Relaxed structures: F-43m BN(110) on P21/c SrNb2O6(010)

9 cells of BN(110) on 1 of SrNb2O6(010), with [1-1-4] along [100]; the film is strained by +1.7% and +0.3% in the plane and +0.1% along its normal. The learned potential PET-MAD placed the film on the substrate, for up to three pairs of terminations. DFT then relaxed up to 6 Å on each side of the interface, with the rest of the substrate held and the rest of the film rigid, and the same atoms of each slab alone.

The interface (99 B, 99 N, 28 Nb, 84 O and 14 Sr atoms), relaxed in r2SCAN+rVV10:
324
Lattice="7.6884 0 0 0.068 11.0025 0 0 0 46.08" pbc="T T F"
O 0.099 0.201 6.578
O 3.734 0.201 6.583
O 5.832 9.204 6.924
O 0.255 3.302 7.025
O 3.609 3.3 7.013
O 1.987 9.255 7.467
Nb 4.014 9.541 7.575
Nb 7.737 9.536 7.58
Nb 0.029 1.71 7.796
Nb 3.827 1.713 7.793
Sr 5.801 6.055 7.802
O 5.772 1.583 7.904
Sr 1.95 4.874 8.044
O 1.931 1.407 8.386
O 4.091 7.686 8.373
O 7.527 7.682 8.368
O 4.181 10.475 9.103
O 7.539 10.477 9.101
O 4.127 5.146 9.261
O 7.457 5.14 9.27
O 4.099 2.285 9.792
O 7.466 2.269 9.8
O 1.95 6.826 9.76
Nb 3.752 7.103 10.293
Nb 7.729 7.112 10.314
O 1.949 3.935 10.382
Sr 2.001 10.733 10.357
O 5.804 7.087 10.479
Sr 5.778 0.515 10.681
Nb 0.078 3.896 10.688
Nb 4.008 3.913 10.715
O 5.802 4.04 11.306
O 0.438 8.676 11.278
O 3.497 8.668 11.296
O 0.259 5.815 11.727
O 3.66 5.803 11.728
O 0.265 0.287 12.095
O 3.586 0.286 12.09
O 3.467 3.17 12.533
O 5.842 9.581 12.522
O 0.396 3.179 12.562
O 5.764 1.617 13.132
Sr 5.804 5.926 13.119
Nb 4.077 9.429 13.124
Nb 0.148 9.415 13.164
Nb 3.679 1.573 13.51
Nb 7.609 1.587 13.47
Sr 1.952 5.076 13.515
O 1.992 9.386 13.502
O 1.915 1.422 14.113
O 4.289 7.832 14.101
O 7.36 7.824 14.072
O 4.171 10.717 14.545
O 7.491 10.716 14.539
O 4.137 5.216 14.883
O 7.457 5.214 14.888
O 4.255 2.331 15.326
O 1.949 6.923 15.315
O 7.326 2.322 15.355
O 1.958 3.885 15.925
Nb 3.713 7.074 15.917
Sr 1.986 10.578 15.912
Nb 7.643 7.088 15.957
Sr 5.77 0.425 16.308
Nb 0.114 3.914 16.264
Nb 4.043 3.928 16.303
O 5.798 7.118 16.295
O 5.808 4.079 16.906
O 0.43 8.68 16.865
O 3.501 8.671 16.895
O 0.299 5.788 17.332
O 3.62 5.787 17.338
O 0.265 0.287 17.681
O 3.586 0.286 17.676
O 0.396 3.179 18.148
O 3.467 3.17 18.119
O 5.842 9.581 18.108
O 5.764 1.617 18.718
Sr 5.804 5.926 18.706
Nb 4.077 9.429 18.711
Nb 0.148 9.415 18.75
Nb 3.679 1.573 19.096
Nb 7.609 1.587 19.057
Sr 1.952 5.076 19.101
O 1.992 9.386 19.088
O 1.915 1.422 19.699
O 4.289 7.832 19.688
O 7.36 7.824 19.659
O 4.171 10.717 20.131
O 7.491 10.716 20.125
O 4.124 5.167 20.464
O 7.502 5.219 20.468
O 4.265 2.298 20.931
O 7.319 2.328 20.941
O 1.96 6.949 20.933
Nb 3.78 7.023 21.486
Nb 7.689 7.121 21.537
O 1.961 3.876 21.617
Sr 1.999 10.558 21.562
Nb 0.085 3.923 21.827
O 5.829 7.005 21.806
Sr 5.673 0.306 21.878
Nb 4.063 3.89 21.938
O 0.213 8.81 22.34
O 5.839 4.136 22.489
O 3.738 8.578 22.493
O 3.67 5.752 22.942
O 0.316 5.89 22.987
O 7.661 0.503 23.32
O 3.581 0.427 23.413
O 3.652 3.118 23.744
O 0.293 3.294 23.744
O 5.852 9.244 23.842
O 1.952 9.504 23.885
Nb 7.62 9.635 24.21
Sr 5.808 6.23 24.271
Nb 3.6 9.073 24.529
Sr 2 5.042 24.627
Nb 3.896 1.537 24.827
Nb 0.168 1.752 24.793
O 5.775 1.666 24.87
O 3.719 7.357 25.309
O 0.972 0.111 25.507
O 1.913 2.489 25.502
O 0.204 8.403 25.505
O 4.495 10.289 25.595
N 4.734 5.644 26.737
B 4.39 7.197 26.726
B 1.002 8.319 26.724
N 2.226 9.31 26.7
B 1.843 10.815 26.7
N 2.994 0.847 26.777
N 7.245 2.039 26.822
B 2.57 2.306 26.827
N 3.84 3.219 26.766
N 0.378 4.463 26.771
N 1.315 6.796 26.787
N 5.564 8.146 26.756
B 5.256 9.679 26.773
N 6.486 10.595 26.786
B 6.154 0.997 26.992
B 3.701 4.659 27.015
B 7.024 3.496 27.055
B 0.22 5.91 27.053
N 0.889 0.163 28.017
B 3.853 0.453 28
N 5.135 1.39 28.012
B 4.724 2.893 28.01
N 5.995 3.832 28.033
B 1.345 4.118 28.04
N 2.618 5.031 28.006
B 5.6 5.374 28.006
N 6.851 6.294 28.007
B 2.218 6.575 27.999
N 3.466 7.491 27.99
B 6.444 7.854 27.957
N 0.079 8.717 27.994
B 3.056 9.025 27.961
N 4.334 9.956 28.034
B 7.373 10.232 27.986
B 0.496 1.665 28.067
N 1.714 2.62 28.057
N 3.012 0.779 29.305
B 6.011 1.06 29.334
N 7.289 1.997 29.32
B 2.597 2.293 29.324
N 3.885 3.213 29.315
B 6.881 3.523 29.346
N 0.473 4.447 29.313
B 3.476 4.739 29.336
N 4.747 5.657 29.306
B 0.056 5.987 29.333
N 1.341 6.875 29.309
B 4.329 7.205 29.287
N 5.611 8.116 29.305
B 0.919 8.42 29.285
N 2.206 9.33 29.296
B 5.193 9.639 29.299
N 6.495 10.557 29.311
B 1.797 10.848 29.297
N 0.868 0.163 30.58
B 3.86 0.468 30.58
N 5.146 1.385 30.58
B 0.451 1.691 30.58
N 1.737 2.608 30.58
B 4.73 2.913 30.58
N 6.016 3.83 30.58
B 1.32 4.136 30.58
N 2.606 5.053 30.58
B 5.599 5.358 30.58
N 6.885 6.275 30.58
B 2.19 6.581 30.58
N 3.476 7.498 30.58
B 6.468 7.803 30.58
N 0.066 8.72 30.58
B 3.059 9.026 30.58
N 4.345 9.943 30.58
B 7.338 10.248 30.58
N 3.007 0.774 31.858
B 6 1.079 31.858
N 7.286 1.997 31.858
B 2.59 2.302 31.858
N 3.876 3.219 31.858
B 6.869 3.524 31.858
N 0.467 4.442 31.858
B 3.46 4.747 31.858
N 4.746 5.664 31.858
B 0.05 5.969 31.858
N 1.336 6.887 31.858
B 4.329 7.192 31.858
N 5.615 8.109 31.858
B 0.92 8.414 31.858
N 2.206 9.332 31.858
B 5.198 9.637 31.858
N 6.484 10.554 31.858
B 1.789 10.859 31.858
N 0.868 0.163 33.135
B 3.86 0.468 33.135
N 5.146 1.385 33.135
B 0.451 1.691 33.135
N 1.737 2.608 33.135
B 4.73 2.913 33.135
N 6.016 3.83 33.135
B 1.32 4.136 33.135
N 2.606 5.053 33.135
B 5.599 5.358 33.135
N 6.885 6.275 33.135
B 2.19 6.581 33.135
N 3.476 7.498 33.135
B 6.468 7.803 33.135
N 0.066 8.72 33.135
B 3.059 9.026 33.135
N 4.345 9.943 33.135
B 7.338 10.248 33.135
N 3.007 0.774 34.413
B 6 1.079 34.412
N 7.286 1.997 34.413
B 2.59 2.302 34.412
N 3.876 3.219 34.413
B 6.869 3.524 34.412
N 0.467 4.442 34.413
B 3.46 4.747 34.412
N 4.746 5.664 34.413
B 0.05 5.969 34.412
N 1.336 6.887 34.413
B 4.329 7.192 34.412
N 5.615 8.109 34.413
B 0.92 8.414 34.412
N 2.206 9.332 34.413
B 5.198 9.637 34.412
N 6.484 10.554 34.413
B 1.789 10.859 34.412
N 0.868 0.163 35.69
B 3.86 0.468 35.69
N 5.146 1.385 35.69
B 0.451 1.691 35.69
N 1.737 2.608 35.69
B 4.73 2.913 35.69
N 6.016 3.83 35.69
B 1.32 4.136 35.69
N 2.606 5.053 35.69
B 5.599 5.358 35.69
N 6.885 6.275 35.69
B 2.19 6.581 35.69
N 3.476 7.498 35.69
B 6.468 7.803 35.69
N 0.066 8.72 35.69
B 3.059 9.026 35.69
N 4.345 9.943 35.69
B 7.338 10.248 35.69
B 6.004 1.078 36.941
B 2.595 2.3 36.941
B 6.874 3.523 36.941
B 3.464 4.745 36.941
B 0.055 5.968 36.941
B 4.334 7.19 36.941
B 0.924 8.413 36.941
B 5.203 9.635 36.941
B 1.794 10.858 36.941
N 3.009 0.774 36.957
N 7.288 1.996 36.957
N 3.878 3.219 36.957
N 0.469 4.441 36.957
N 4.748 5.664 36.957
N 1.338 6.886 36.957
N 5.617 8.109 36.957
N 2.208 9.331 36.957
N 6.487 10.554 36.957
N 0.847 0.17 38.268
B 3.865 0.467 38.283
N 5.126 1.393 38.268
B 0.455 1.689 38.283
N 1.717 2.615 38.268
B 4.734 2.912 38.283
N 5.996 3.838 38.268
B 1.325 4.134 38.283
N 2.586 5.06 38.268
B 5.604 5.356 38.283
N 6.865 6.283 38.268
B 2.194 6.579 38.283
N 3.455 7.505 38.268
B 6.473 7.801 38.283
N 7.734 8.728 38.268
B 3.064 9.024 38.283
N 4.325 9.95 38.268
B 7.342 10.246 38.283
B 6.182 1.014 39.282
B 2.772 2.236 39.282
B 7.051 3.458 39.282
B 3.642 4.681 39.282
B 0.232 5.904 39.282
B 4.511 7.126 39.282
B 1.102 8.348 39.282
B 5.381 9.571 39.282
B 1.971 10.793 39.282
N 2.948 0.795 39.497
N 7.227 2.018 39.497
N 3.818 3.24 39.497
N 0.408 4.463 39.497
N 4.687 5.685 39.497
N 1.278 6.908 39.497
N 5.556 8.13 39.497
N 2.147 9.353 39.497
N 6.426 10.575 39.497

The strained slab of F-43m BN(110) alone (99 B and 99 N atoms), relaxed in r2SCAN+rVV10:
198
Lattice="7.6884 0 0 0.068 11.0025 0 0 0 25.92" pbc="T T F"
N 2.933 0.798 6.594
N 7.214 2.019 6.594
N 3.804 3.244 6.593
N 0.396 4.464 6.593
N 4.675 5.689 6.596
N 1.265 6.912 6.598
N 5.546 8.134 6.593
N 2.138 9.357 6.592
N 6.416 10.577 6.594
B 6.163 1.017 6.801
B 2.753 2.241 6.799
B 7.033 3.462 6.799
B 3.624 4.686 6.8
B 0.215 5.907 6.798
B 4.494 7.133 6.8
B 1.087 8.355 6.801
B 5.363 9.576 6.8
B 1.951 10.798 6.801
N 0.839 0.171 7.827
B 3.854 0.467 7.8
N 5.116 1.393 7.824
B 0.446 1.69 7.802
N 1.708 2.614 7.825
B 4.724 2.913 7.801
N 5.988 3.837 7.824
B 1.316 4.134 7.8
N 2.578 5.062 7.824
B 5.599 5.358 7.801
N 6.862 6.284 7.825
B 2.186 6.581 7.805
N 3.45 7.504 7.827
B 6.465 7.801 7.801
N 7.727 8.726 7.825
B 3.057 9.023 7.799
N 4.318 9.951 7.825
B 7.335 10.246 7.801
N 2.999 0.776 9.138
B 5.992 1.08 9.147
N 7.278 1.996 9.139
B 2.584 2.303 9.148
N 3.869 3.221 9.139
B 6.861 3.523 9.148
N 0.459 4.437 9.138
B 3.453 4.748 9.148
N 4.74 5.662 9.137
B 0.044 5.965 9.15
N 1.325 6.887 9.14
N 5.608 8.111 9.138
B 0.915 8.416 9.149
N 2.201 9.332 9.136
B 5.193 9.639 9.148
N 6.478 10.556 9.137
B 1.784 10.859 9.149
B 4.325 7.19 9.15
N 0.855 0.165 10.407
B 3.847 0.47 10.407
N 5.133 1.387 10.407
B 0.438 1.693 10.407
N 1.724 2.61 10.407
B 4.717 2.915 10.407
N 6.003 3.832 10.407
B 1.307 4.138 10.407
N 2.593 5.055 10.407
B 5.586 5.36 10.407
N 6.872 6.277 10.407
B 2.176 6.583 10.407
N 3.463 7.5 10.407
B 6.455 7.805 10.407
N 7.741 8.722 10.407
B 3.046 9.028 10.407
N 4.332 9.945 10.407
B 7.325 10.25 10.407
N 2.994 0.776 11.684
B 5.987 1.081 11.684
N 7.273 1.998 11.684
B 2.577 2.304 11.684
N 3.863 3.221 11.684
B 6.856 3.526 11.684
N 0.454 4.444 11.684
B 3.447 4.749 11.684
N 4.733 5.666 11.684
B 0.037 5.971 11.684
N 1.323 6.888 11.684
B 4.316 7.194 11.684
N 5.602 8.111 11.684
B 0.907 8.416 11.684
N 2.192 9.334 11.684
B 5.185 9.639 11.684
N 6.471 10.556 11.684
B 1.776 10.861 11.684
N 0.855 0.165 12.962
B 3.847 0.47 12.962
N 5.133 1.387 12.962
B 0.438 1.693 12.962
N 1.724 2.61 12.962
B 4.717 2.915 12.962
N 6.003 3.832 12.962
B 1.307 4.138 12.962
N 2.593 5.055 12.962
B 5.586 5.36 12.962
N 6.872 6.277 12.962
B 2.176 6.583 12.962
N 3.463 7.5 12.962
B 6.455 7.805 12.962
N 7.741 8.722 12.962
B 3.046 9.028 12.962
N 4.332 9.945 12.962
B 7.325 10.25 12.962
N 2.994 0.776 14.239
B 5.987 1.081 14.239
N 7.273 1.998 14.239
B 2.577 2.304 14.239
N 3.863 3.221 14.239
B 6.856 3.526 14.239
N 0.454 4.444 14.239
B 3.447 4.749 14.239
N 4.733 5.666 14.239
B 0.037 5.971 14.239
N 1.323 6.888 14.239
B 4.316 7.194 14.239
N 5.602 8.111 14.239
B 0.907 8.416 14.239
N 2.192 9.334 14.239
B 5.185 9.639 14.239
N 6.471 10.556 14.239
B 1.776 10.861 14.239
N 0.855 0.165 15.517
B 3.847 0.47 15.517
N 5.133 1.387 15.517
B 0.438 1.693 15.517
N 1.724 2.61 15.517
B 4.717 2.915 15.517
N 6.003 3.832 15.517
B 1.307 4.138 15.517
N 2.593 5.055 15.517
B 5.586 5.36 15.517
N 6.872 6.277 15.517
B 2.176 6.583 15.517
N 3.463 7.5 15.517
B 6.455 7.805 15.517
N 7.741 8.722 15.517
B 3.046 9.028 15.517
N 4.332 9.945 15.517
B 7.325 10.25 15.517
N 2.996 0.776 16.784
B 5.991 1.079 16.767
N 7.275 1.998 16.784
B 2.582 2.302 16.767
N 3.865 3.221 16.784
B 6.861 3.525 16.767
N 0.456 4.443 16.784
B 3.451 4.747 16.767
N 4.735 5.666 16.784
B 0.042 5.97 16.767
N 1.325 6.888 16.784
B 4.321 7.192 16.767
N 5.604 8.111 16.784
B 0.911 8.415 16.767
N 2.195 9.333 16.784
B 5.19 9.637 16.767
N 6.473 10.556 16.784
B 1.78 10.86 16.767
N 0.834 0.172 18.094
B 3.852 0.468 18.109
N 5.113 1.395 18.094
B 0.442 1.691 18.109
N 1.704 2.617 18.094
B 4.721 2.913 18.109
N 5.982 3.84 18.094
B 1.312 4.136 18.109
N 2.573 5.062 18.094
B 5.591 5.358 18.109
N 6.852 6.285 18.094
B 2.181 6.581 18.109
N 3.442 7.507 18.094
B 6.46 7.803 18.109
N 7.721 8.729 18.094
B 3.051 9.026 18.109
N 4.312 9.952 18.094
B 7.329 10.248 18.109
B 6.169 1.015 19.109
B 2.759 2.238 19.109
B 7.038 3.46 19.109
B 3.629 4.683 19.109
B 0.219 5.905 19.109
B 4.498 7.128 19.109
B 1.089 8.35 19.109
B 5.367 9.573 19.109
B 1.958 10.795 19.109
N 2.935 0.797 19.324
N 7.214 2.02 19.324
N 3.804 3.242 19.324
N 0.395 4.465 19.324
N 4.674 5.687 19.324
N 1.264 6.91 19.324
N 5.543 8.132 19.324
N 2.134 9.355 19.324
N 6.413 10.577 19.324
